Relaxed structures from a DFT study of an N vacancy in a stack of monoclinic HfO2(010) between TiN(001) electrodes with 7.5 more O per nm²

They can include metastable forms and reference structures, such as a clean host or a free molecule. Learned potentials proposed many of the starting structures, and made any amorphous part.

A periodic cell (Hf56N59O128Ti60), relaxed in r2SCAN:
303
Lattice="10.59 0 0 3.6134 10.0883 0 0.1705 -0.6816 30.7804" pbc="T T T"
Ti 12.076 4.252 0.017
Ti 3.784 5.966 0.009
Ti 12.655 8.473 0.033
Ti 3.188 1.718 0.144
N 8.194 7.226 0.142
N 10 4.832 0.199
N 5.863 5.503 0.218
N 12.337 6.37 0.247
N 9.489 0.369 0.338
N 5.202 1.425 0.334
N 1.132 2.155 0.305
N 7.457 3.078 0.331
N 3.497 3.848 0.288
N 4.154 7.968 0.337
N 10.626 8.879 0.253
N 6.481 9.69 0.332
Ti 9.916 4.705 2.116
Ti 8.228 7.213 2.121
N 7.29 0.903 2.246
Ti 7.596 3.007 2.229
Ti 10.547 8.903 2.207
Ti 9.353 0.48 2.267
Ti 5.236 1.315 2.302
N 3.162 1.736 2.318
Ti 1.074 2.179 2.303
Ti 3.513 3.852 2.335
N 11.993 4.268 2.253
N 7.917 5.13 2.268
Ti 5.873 5.542 2.263
N 3.801 5.942 2.296
Ti 12.291 6.373 2.331
N 10.248 6.796 2.345
Ti 4.145 8.023 2.337
N 12.64 8.466 2.319
N 8.536 9.297 2.334
Ti 6.473 9.676 2.305
N 0.822 0.029 2.36
N 9.63 2.605 2.38
N 5.53 3.441 2.36
N 6.172 7.612 2.359
N 5.221 1.326 4.435
Ti 3.15 1.76 4.423
N 1.092 2.155 4.433
N 3.47 3.848 4.443
Ti 11.969 4.253 4.406
N 9.954 4.694 4.42
N 5.874 5.518 4.434
N 12.314 6.369 4.443
Ti 10.224 6.803 4.432
Ti 12.597 8.496 4.431
N 10.573 8.882 4.443
Ti 8.547 9.259 4.45
N 6.475 9.72 4.446
Ti 0.762 0.054 4.495
N 9.325 0.493 4.458
Ti 7.294 0.89 4.502
Ti 9.637 2.606 4.455
N 7.587 3.014 4.457
Ti 5.546 3.454 4.452
Ti 7.918 5.103 4.457
Ti 3.819 5.93 4.452
N 8.208 7.196 4.452
Ti 6.201 7.599 4.489
N 4.098 8.04 4.474
Ti 12.288 6.374 6.409
Ti 5.171 1.337 6.53
N 3.153 1.756 6.538
Ti 1.104 2.246 6.532
N 12.608 8.457 6.539
N 8.499 9.308 6.469
Ti 6.507 9.695 6.542
N 0.795 0.043 6.576
Ti 9.29 0.436 6.624
N 7.25 0.911 6.63
N 9.638 2.605 6.572
Ti 7.615 3.044 6.594
N 5.53 3.431 6.571
Ti 3.463 3.856 6.569
N 11.992 4.292 6.552
N 7.936 5.098 6.552
Ti 5.857 5.529 6.562
N 3.775 5.945 6.639
N 10.284 6.766 6.635
Ti 8.255 7.158 6.638
N 6.164 7.63 6.619
Ti 4.026 8.002 6.678
Ti 10.548 8.849 6.689
Ti 9.98 4.697 6.834
Ti 0.868 0.146 8.617
N 5.104 1.43 8.563
N 1.157 2.094 8.561
N 3.467 3.9 8.581
N 10.212 9.002 8.582
N 6.492 9.751 8.622
N 9.26 0.575 8.724
Ti 7.183 0.921 8.736
N 7.555 3.029 8.672
N 9.956 4.536 8.719
N 5.873 5.483 8.666
N 8.112 7.044 8.692
N 4.178 7.947 8.653
Ti 5.508 3.37 8.909
Ti 4.037 5.875 8.852
Ti 6.205 7.782 8.903
Ti 3.142 1.772 9.141
Ti 9.582 2.672 9.276
Ti 1.527 3.863 9.413
Ti 9.859 7.306 9.381
Ti 7.872 5.002 9.479
Ti 8.435 9.856 9.63
Ti 13.074 9.286 10.251
O 0.649 0.082 10.476
O 6.45 0.565 10.496
O 2.674 2.901 10.657
O 10.839 2.998 10.701
O 5.426 3.264 10.69
O 11.904 5.309 10.692
O 11.611 7.957 10.678
O 3.893 5.715 10.78
O 9.258 6.039 10.85
O 6.254 7.941 10.801
O 3.663 0.645 10.871
O 8.561 3.379 10.933
O 8.944 8.42 10.88
O 6.939 5.424 11.055
O 8.721 0.292 11.442
O 3.432 8.128 11.389
Hf 10.271 4.612 11.835
Hf 5.211 4.788 11.988
Hf 12.863 6.588 11.971
Hf 5.078 9.142 12.047
Hf 10.514 9.266 12.009
Hf 7.733 7.016 12.167
Hf 3.159 1.985 12.391
Hf 8.392 2.035 12.5
O 1.556 0.875 12.969
O 6.83 0.864 13.145
O 11.351 5.799 13.134
O 4.554 3.331 13.324
O 6.166 6.046 13.256
O 9.843 3.298 13.398
O 3.531 5.786 13.445
O 9.215 8.321 13.398
O 11.866 8.274 13.388
O 6.626 8.458 13.363
O 1.974 3.272 13.53
O 7.198 3.334 13.547
O 8.79 5.759 13.486
O 4.044 8.516 13.708
O 4.194 0.874 13.772
O 9.456 0.907 13.852
Hf 5.808 2.008 14.499
Hf 11.148 1.971 14.472
Hf 10.387 6.991 14.479
Hf 5.064 7.034 14.595
Hf 3.179 4.231 14.909
Hf 8.492 4.251 14.932
Hf 13.05 9.244 14.903
Hf 7.76 9.284 14.919
O 5.823 0.269 15.628
O 0.526 0.297 15.662
O 4.847 5.311 15.667
O 10.168 5.324 15.651
O 11.581 7.907 15.948
O 1.773 2.863 16.018
O 4.408 2.862 15.99
O 7.066 2.861 16.027
O 9.719 2.869 16.012
O 6.3 7.936 15.967
O 8.942 7.872 16.022
O 3.635 7.879 16.121
O 2.219 5.363 16.281
O 7.52 5.363 16.303
O 8.476 0.238 16.411
O 3.172 0.262 16.387
Hf 11.14 4.242 17.071
Hf 5.853 4.251 17.084
Hf 5.047 9.306 17.094
Hf 10.361 9.286 17.067
Hf 3.158 1.982 17.504
Hf 8.459 1.967 17.497
Hf 7.646 7.038 17.508
Hf 12.918 7.025 17.523
O 1.457 0.924 18.214
O 6.742 0.916 18.195
O 5.924 5.97 18.207
O 11.208 5.954 18.212
O 4.584 3.364 18.53
O 9.877 3.363 18.539
O 9.063 8.414 18.548
O 1.935 3.381 18.626
O 7.229 3.376 18.628
O 3.768 8.425 18.596
O 6.422 8.411 18.614
O 11.709 8.403 18.624
O 3.272 5.949 18.948
O 8.561 5.951 18.948
O 4.084 0.926 18.987
O 9.375 0.921 18.997
Hf 5.806 1.975 19.653
Hf 11.09 1.978 19.663
Hf 4.978 7.026 19.658
Hf 10.268 7.024 19.659
Hf 3.202 4.242 20.095
Hf 8.494 4.238 20.093
Hf 7.677 9.291 20.092
Hf 12.974 9.285 20.104
O 0.484 0.257 20.789
O 5.783 0.255 20.781
O 4.906 5.317 20.803
O 10.2 5.314 20.803
O 1.767 2.849 21.14
O 7.06 2.849 21.142
O 6.239 7.891 21.127
O 11.533 7.885 21.141
O 9.706 2.846 21.185
O 4.415 2.851 21.186
O 3.597 7.9 21.242
O 8.888 7.9 21.205
O 2.254 5.308 21.535
O 7.538 5.311 21.529
O 3.121 0.246 21.563
O 8.417 0.245 21.574
Hf 5.843 4.24 22.237
Hf 11.135 4.231 22.231
Hf 5.017 9.274 22.263
Hf 10.312 9.278 22.26
Hf 3.137 1.965 22.662
Hf 8.43 1.96 22.676
Hf 7.616 7.036 22.668
Hf 12.912 7.022 22.686
O 1.417 0.897 23.387
O 6.707 0.896 23.405
O 5.959 5.91 23.476
O 11.26 5.893 23.457
O 4.557 3.366 23.691
O 9.848 3.361 23.675
O 6.409 8.411 23.741
O 9.053 8.408 23.741
O 1.896 3.332 23.766
O 7.182 3.33 23.765
O 3.759 8.411 23.794
O 11.697 8.394 23.778
O 8.647 5.933 24.015
O 4.061 0.921 24.138
O 9.337 0.897 24.148
O 3.336 5.939 24.059
Hf 5.738 1.972 24.848
Hf 11.034 1.964 24.827
Hf 10.28 7.009 24.824
Hf 4.985 7.036 24.856
Hf 3.111 4.247 25.171
Hf 8.382 4.282 25.163
Hf 7.609 9.309 25.299
Hf 12.926 9.278 25.332
O 5.628 0.323 26.113
O 10.906 0.341 26.06
O 9.57 2.957 26.218
O 6.217 8 26.229
O 1.657 2.81 26.339
O 6.92 2.893 26.328
O 4.336 3.015 26.282
O 9.848 5.504 26.263
O 4.532 5.559 26.291
O 11.57 7.868 26.282
O 8.888 7.95 26.298
O 12.489 5.258 26.392
O 7.212 5.351 26.382
O 3.613 7.988 26.468
O 2.944 0.397 26.637
O 8.196 0.289 26.687
Hf 10.306 9.116 27.346
Hf 5.07 9.295 27.366
Hf 10.991 4.16 27.513
Hf 5.719 4.389 27.568
Hf 8.315 2.089 27.661
Hf 2.78 6.505 27.712
Hf 8.271 6.531 27.723
Hf 3.164 2.134 27.784
O 10.022 2.625 28.612
O 11.624 5.716 28.629
O 4.895 2.818 28.73
O 6.566 5.914 28.695
O 9.901 7.491 28.746
O 9.199 5.055 28.837
O 0.531 0.241 28.93
O 1.899 3.301 28.905
O 7.244 3.414 28.892
O 3.98 5.365 28.89
O 7.608 8.144 28.879
O 12.909 7.945 29.039
O 5.177 8.132 29.04
O 6.254 -0.169 29.115
O 3.177 0.736 29.166
O 8.452 0.816 29.229
Ti 10.19 1.364 30.006
Ti 10.514 6.107 30.125
Ti 6.351 7.021 30.247
Ti 8.802 8.591 30.201
Ti 8.131 4.367 30.401
Ti 5.677 2.84 30.492
Ti 4.723 9.231 30.545
Ti 7.386 0.324 30.683
